Relaxed crystal structures

AgSiP (R3m), relaxed in HSE06:
{"group": "R3m", "cell": {"a": 3.49, "c": 17.791}, "sites": [["Ag", "3a", 0, 0, 0], ["Si", "3a", 0, 0, 0.1369], ["P", "3a", 0, 0, 0.8626]]}

GaSiP (Imm2), relaxed in HSE06:
{"group": "Imm2", "cell": {"a": 3.857, "b": 11.554, "c": 5.466}, "sites": [["Si", "2a", 0, 0, 0], ["Si", "2b", 0.5, 0, 0.2437], ["Ga", "4d", 0.5, 0.1656, 0.5115], ["P", "4d", 0, 0.1633, 0.7679]]}

AlSiP (Imm2), relaxed in HSE06:
{"group": "Imm2", "cell": {"a": 3.864, "b": 11.613, "c": 5.493}, "sites": [["Si", "2a", 0, 0, 0], ["Si", "2b", 0.5, 0, 0.2415], ["Al", "4d", 0.5, 0.1674, 0.5118], ["P", "4d", 0, 0.1627, 0.7671]]}

ZnAsP (P21), relaxed in HSE06:
{"group": "P2_1", "cell": {"a": 5.33, "b": 5.164, "c": 5.82, "beta": 122.08}, "sites": [["P", "2a", 0.2329, 0.083, 0.4813], ["Zn", "2a", 0.434, 0.2468, 0.2326], ["As", "2a", 0.2294, 0.4035, 0.7614]]}

BeAsP (P21), relaxed in HSE06:
{"group": "P2_1", "cell": {"a": 5.046, "b": 4.845, "c": 5.318, "beta": 120.46}, "sites": [["P", "2a", 0.2526, 0.083, 0.4769], ["Be", "2a", 0.4533, 0.257, 0.2405], ["As", "2a", 0.2434, 0.4238, 0.7824]]}

GaSiP (P21), relaxed in HSE06:
{"group": "P2_1", "cell": {"a": 5.287, "b": 5.101, "c": 5.63, "beta": 120.23}, "sites": [["P", "2a", 0.2351, 0.083, 0.484], ["Ga", "2a", 0.4412, 0.2421, 0.2201], ["Si", "2a", 0.219, 0.407, 0.7561]]}

GaSiP (Cm), relaxed in HSE06:
{"group": "Cm", "cell": {"a": 12.792, "b": 3.864, "c": 5.446, "beta": 115.09}, "sites": [["Si", "2a", 0, 0, 0], ["P", "2a", 0, 0.5, 0.7552], ["Ga", "2a", 0.1666, 0.5, 0.6566], ["Si", "2a", 0.1643, 0, 0.4066], ["Ga", "2a", 0.834, 0.5, 0.3237], ["P", "2a", 0.8394, 0, 0.0734]]}

AlGeP (Imm2), relaxed in HSE06:
{"group": "Imm2", "cell": {"a": 3.932, "b": 11.811, "c": 5.542}, "sites": [["Ge", "2a", 0, 0, 0], ["Ge", "2b", 0.5, 0, 0.2564], ["Al", "4d", 0.5, 0.1709, 0.5145], ["P", "4d", 0, 0.166, 0.7614]]}

CuBeP (F-43m), relaxed in LAK:
{"group": "F-43m", "cell": {"a": 5.371}, "sites": [["Be", "4a", 0, 0, 0], ["P", "4c", 0.25, 0.25, 0.25], ["Cu", "4b", 0.5, 0.5, 0.5]]}

LiCdP (F-43m), relaxed in HSE06:
{"group": "F-43m", "cell": {"a": 6.092}, "sites": [["Cd", "4a", 0, 0, 0], ["P", "4c", 0.25, 0.25, 0.25], ["Li", "4b", 0.5, 0.5, 0.5]]}
